Relaxed crystal structures

Tl3Mo2Cl9 (R3m), relaxed in r2SCAN+rVV10:
{"group": "R3m", "cell": {"a": 6.976, "c": 25.309}, "sites": [["Tl", "3a", 0, 0, 0], ["Tl", "3a", 0, 0, 0.2078], ["Tl", "3a", 0, 0, 0.454], ["Mo", "3a", 0, 0, 0.6107], ["Mo", "3a", 0, 0, 0.7188], ["Cl", "9b", 0.162, 0.838, 0.3311], ["Cl", "9b", 0.1623, 0.8377, 0.5562], ["Cl", "9b", 0.1664, 0.8336, 0.7705]]}

Tl3W2Cl9 (R3m), relaxed in r2SCAN+rVV10:
{"group": "R3m", "cell": {"a": 7.128, "c": 23.97}, "sites": [["Tl", "3a", 0, 0, 0], ["Tl", "3a", 0, 0, 0.2144], ["Tl", "3a", 0, 0, 0.4535], ["W", "3a", 0, 0, 0.6192], ["W", "3a", 0, 0, 0.7172], ["Cl", "9b", 0.1551, 0.8449, 0.3338], ["Cl", "9b", 0.1601, 0.8399, 0.5619], ["Cl", "9b", 0.1641, 0.8359, 0.7708]]}

TlNiCl3 (Pm-3m), relaxed in r2SCAN+rVV10:
{"group": "Pm-3m", "cell": {"a": 4.78}, "sites": [["Tl", "1a", 0, 0, 0], ["Ni", "1b", 0.5, 0.5, 0.5], ["Cl", "3c", 0, 0.5, 0.5]]}

Tl2NiPdCl6 (Fm-3m), relaxed in r2SCAN+rVV10:
{"group": "Fm-3m", "cell": {"a": 9.692}, "sites": [["Tl", "8c", 0.25, 0.25, 0.25], ["Ni", "4a", 0, 0, 0], ["Pd", "4b", 0.5, 0.5, 0.5], ["Cl", "24e", 0.244, 0, 0]]}

Tl2NbVCl6 (P-3m1), relaxed in r2SCAN+rVV10:
{"group": "P-3m1", "cell": {"a": 6.968, "c": 5.849}, "sites": [["Tl", "2d", "1/3", "2/3", 0.7517], ["V", "1a", 0, 0, 0], ["Nb", "1b", 0, 0, 0.5], ["Cl", "6i", 0.169, 0.831, 0.2394]]}

KTlNi2Cl6 (Fm-3m), relaxed in r2SCAN+rVV10:
{"group": "Fm-3m", "cell": {"a": 9.547}, "sites": [["Tl", "4a", 0, 0, 0], ["K", "4b", 0.5, 0.5, 0.5], ["Ni", "8c", 0.25, 0.25, 0.25], ["Cl", "24d", 0, 0.25, 0.25]]}

Tl2Ni2BrCl5 (P4/mmm), relaxed in r2SCAN+rVV10:
{"group": "P4/mmm", "cell": {"a": 4.777, "c": 9.858}, "sites": [["Tl", "1c", 0.5, 0.5, 0], ["Tl", "1d", 0.5, 0.5, 0.5], ["Ni", "2g", 0, 0, 0.2587], ["Br", "1a", 0, 0, 0], ["Cl", "1b", 0, 0, 0.5], ["Cl", "4i", 0, 0.5, 0.2559]]}
